Relaxed structures: Fm-3m Cu(111) on I4/mmm La2O2Te(101)

15 cells of Cu(111) on 3 of La2O2Te(101), with [4-3-1] along [1-3-1]; the film is strained by +4.5% and −2.2% in the plane and −0.5% along its normal. The learned potential PET-MAD placed the film on the substrate, for up to three pairs of terminations. DFT then relaxed up to 6 Å on each side of the interface, with the rest of the substrate held and the rest of the film rigid, and the same atoms of each slab alone.

The interface (Cu90La30O30Te15), relaxed in r2SCAN+rVV10:
165
Lattice="-6.1695 -6.8511 0 6.1695 -6.8511 0 0 0 44.8" pbc="T T F"
La 0 -13.298 7.198
La -2.057 -6.447 7.198
La 2.056 -6.447 7.198
O -4.113 -5.447 7.334
O 0 -5.447 7.334
O 4.113 -5.447 7.334
Te -4.112 -8.894 8.257
Te 0.001 -8.894 8.257
Te 4.114 -8.894 8.257
O 0 -12.569 9.297
O -2.056 -5.718 9.297
O 2.057 -5.718 9.297
La -2.056 -11.399 9.549
La 2.057 -11.399 9.549
La 0 -4.548 9.549
La -2.057 -7.463 10.932
La 2.056 -7.463 10.932
La 0 -0.612 10.932
O -4.113 -6.273 11.233
O 0 -6.273 11.233
O 4.113 -6.273 11.233
Te 0 -9.998 12.206
Te -2.057 -3.147 12.206
Te 2.057 -3.147 12.206
O -2.057 -6.881 13.187
O 2.057 -6.881 13.187
O 0 -0.03 13.187
La -4.113 -5.741 13.545
La 0 -5.741 13.545
La 4.113 -5.741 13.545
La -2.056 -8.639 14.79
La 2.057 -8.639 14.79
La 0 -1.788 14.79
O -4.113 -7.499 15.148
O 0 -7.499 15.148
O 4.113 -7.499 15.148
Te 0 -11.233 16.129
Te -2.057 -4.382 16.129
Te 2.057 -4.382 16.129
O -2.057 -8.116 17.11
O 2.057 -8.116 17.11
O 0 -1.265 17.11
La -4.113 -6.976 17.469
La 0 -6.976 17.469
La 4.113 -6.976 17.469
La -2.057 -9.874 18.713
La 2.057 -9.874 18.713
La 0 -3.023 18.713
O -4.113 -8.733 19.072
O 0 -8.733 19.072
O 4.113 -8.733 19.072
Te 0 -12.467 20.052
Te -2.056 -5.617 20.052
Te 2.056 -5.617 20.052
O -2.057 -9.321 20.999
O 2.058 -9.258 21.028
O 0.004 -2.47 20.998
La -0.042 -8.15 21.305
La 4.158 -8.151 21.306
La -4.111 -8.148 21.349
La -2.019 -11.011 22.729
La 2.059 -11.015 22.712
La -0.028 -4.162 22.726
O -0.006 -9.843 22.911
O 2.06 -3.076 22.918
O -2.042 -2.996 22.911
Te -0.065 -13.551 23.93
Te -1.983 -6.694 23.93
O 2.059 -10.021 24.769
O -2.041 -10.147 24.856
O -0.003 -3.306 24.858
La -0.021 -9.13 25.142
La -2.024 -2.291 25.145
La 2.061 -2.303 25.113
Te 2.081 -6.299 25.461
Cu 0.83 -6.176 27.735
Cu 3.371 -6.177 27.728
Cu -0.339 -13.032 27.754
Cu -1.595 -10.704 27.767
Cu 2.102 -8.452 27.839
Cu -4.066 -6.181 27.816
Cu -1.626 -6.181 27.756
Cu -0.369 -3.849 27.758
Cu 0.873 -10.739 27.861
Cu -2.833 -8.44 27.907
Cu -2.835 -3.889 27.869
Cu 2.103 -3.9 27.887
Cu 0.872 -1.588 27.914
Cu -0.385 -8.455 27.983
Cu 4.593 -8.451 27.978
Cu 0.873 -12.194 29.841
Cu 2.104 -5.365 29.843
Cu -2.834 -5.343 29.844
Cu -0.357 -5.333 29.775
Cu 4.563 -5.336 29.775
Cu -2.826 -9.918 29.861
Cu -0.369 -9.929 29.881
Cu 2.104 -9.869 29.853
Cu -4.064 -7.602 29.889
Cu -1.601 -7.575 29.887
Cu 0.877 -7.581 29.871
Cu 3.331 -7.581 29.868
Cu -1.59 -3.076 29.88
Cu 0.865 -3.069 29.861
Cu -0.36 -0.724 29.888
Cu -0.369 -11.374 31.863
Cu 2.104 -11.35 31.857
Cu -4.065 -9.082 31.875
Cu -1.598 -9.073 31.872
Cu 0.866 -9.073 31.876
Cu 3.344 -9.073 31.875
Cu -5.296 -6.782 31.887
Cu -2.833 -6.782 31.888
Cu -0.362 -6.775 31.876
Cu 2.105 -6.794 31.892
Cu 4.571 -6.776 31.876
Cu -1.591 -4.521 31.863
Cu 0.87 -4.516 31.865
Cu 3.34 -4.516 31.864
Cu -0.362 -2.222 31.873
Cu -0.363 -12.816 33.901
Cu -1.597 -10.532 33.901
Cu 0.871 -10.532 33.901
Cu -2.831 -8.249 33.901
Cu -0.363 -8.249 33.901
Cu 2.105 -8.249 33.901
Cu 4.573 -8.249 33.901
Cu -4.065 -5.965 33.901
Cu -1.597 -5.965 33.901
Cu 0.871 -5.965 33.901
Cu 3.339 -5.965 33.901
Cu -2.831 -3.681 33.901
Cu -0.363 -3.681 33.901
Cu 2.105 -3.681 33.901
Cu 0.871 -1.397 33.901
Cu 0.868 -11.988 35.918
Cu -2.833 -9.704 35.918
Cu -0.366 -9.704 35.918
Cu 2.102 -9.704 35.918
Cu -4.067 -7.42 35.918
Cu -1.6 -7.42 35.918
Cu 0.868 -7.42 35.918
Cu 3.336 -7.42 35.918
Cu -2.834 -5.137 35.918
Cu -0.366 -5.137 35.918
Cu 2.102 -5.137 35.918
Cu 4.57 -5.137 35.918
Cu -1.6 -2.853 35.918
Cu 0.868 -2.853 35.918
Cu -0.366 -0.569 35.918
Cu -0.365 -11.168 37.925
Cu 2.103 -11.168 37.925
Cu -4.067 -8.884 37.925
Cu -1.599 -8.884 37.925
Cu 0.869 -8.884 37.925
Cu 3.337 -8.884 37.925
Cu -5.301 -6.601 37.925
Cu -2.833 -6.601 37.925
Cu -0.365 -6.6 37.925
Cu 2.103 -6.601 37.925
Cu 4.571 -6.601 37.925
Cu -1.599 -4.317 37.925
Cu 0.869 -4.317 37.925
Cu 3.337 -4.317 37.925
Cu -0.365 -2.033 37.925

The strained slab of Fm-3m Cu(111) alone (Cu90), relaxed in r2SCAN+rVV10:
90
Lattice="-6.1695 -6.8511 0 6.1695 -6.8511 0 0 0 24" pbc="T T F"
Cu -0.363 -13.003 6.966
Cu -1.592 -10.717 6.966
Cu 0.875 -10.716 6.967
Cu -2.828 -8.431 6.97
Cu -0.359 -8.431 6.966
Cu 2.106 -8.434 6.968
Cu 4.575 -8.435 6.969
Cu 3.338 -6.152 6.968
Cu -4.064 -6.149 6.969
Cu -1.597 -6.146 6.969
Cu 0.871 -6.147 6.968
Cu -2.827 -3.869 6.97
Cu -0.358 -3.859 6.965
Cu 2.111 -3.866 6.968
Cu 0.873 -1.582 6.967
Cu 0.868 -12.169 8.975
Cu -2.828 -9.889 8.976
Cu -0.36 -9.885 8.974
Cu 2.108 -9.886 8.978
Cu -4.064 -7.603 8.978
Cu -1.595 -7.603 8.976
Cu 0.872 -7.601 8.977
Cu 3.34 -7.604 8.977
Cu -2.833 -5.32 8.979
Cu -0.364 -5.316 8.976
Cu 2.104 -5.319 8.976
Cu 4.571 -5.32 8.976
Cu -1.594 -3.034 8.978
Cu 0.874 -3.036 8.976
Cu -0.362 -0.751 8.977
Cu -0.364 -11.337 10.992
Cu 2.103 -11.338 10.993
Cu -4.065 -9.054 10.993
Cu -1.597 -9.054 10.992
Cu 0.871 -9.055 10.994
Cu 3.34 -9.055 10.995
Cu -5.298 -6.77 10.993
Cu -2.829 -6.773 10.994
Cu -0.36 -6.771 10.993
Cu 2.107 -6.772 10.993
Cu 4.573 -6.771 10.993
Cu -1.599 -4.487 10.994
Cu 0.87 -4.487 10.994
Cu 3.338 -4.487 10.994
Cu -0.362 -2.202 10.993
Cu -0.364 -12.791 13.01
Cu -1.597 -10.507 13.01
Cu 0.87 -10.507 13.01
Cu -2.831 -8.223 13.01
Cu -0.364 -8.223 13.01
Cu 2.104 -8.223 13.01
Cu 4.572 -8.223 13.01
Cu -4.065 -5.94 13.01
Cu -1.597 -5.94 13.01
Cu 0.87 -5.94 13.01
Cu 3.338 -5.94 13.01
Cu -2.831 -3.656 13.01
Cu -0.364 -3.656 13.01
Cu 2.104 -3.656 13.01
Cu 0.87 -1.372 13.01
Cu 0.868 -11.963 15.028
Cu -2.834 -9.679 15.028
Cu -0.366 -9.679 15.028
Cu 2.101 -9.679 15.028
Cu -4.068 -7.395 15.028
Cu -1.6 -7.395 15.028
Cu 0.867 -7.395 15.028
Cu 3.335 -7.395 15.028
Cu -2.834 -5.111 15.028
Cu -0.366 -5.111 15.028
Cu 2.101 -5.111 15.028
Cu 4.569 -5.111 15.028
Cu -1.6 -2.828 15.028
Cu 0.867 -2.828 15.028
Cu -0.366 -0.544 15.028
Cu -0.366 -11.143 17.035
Cu 2.102 -11.143 17.035
Cu -4.067 -8.859 17.035
Cu -1.6 -8.859 17.035
Cu 0.868 -8.859 17.035
Cu 3.336 -8.859 17.035
Cu -5.301 -6.575 17.035
Cu -2.834 -6.575 17.035
Cu -0.366 -6.575 17.035
Cu 2.102 -6.575 17.035
Cu 4.57 -6.575 17.035
Cu -1.6 -4.292 17.035
Cu 0.868 -4.292 17.035
Cu 3.336 -4.292 17.035
Cu -0.366 -2.008 17.035
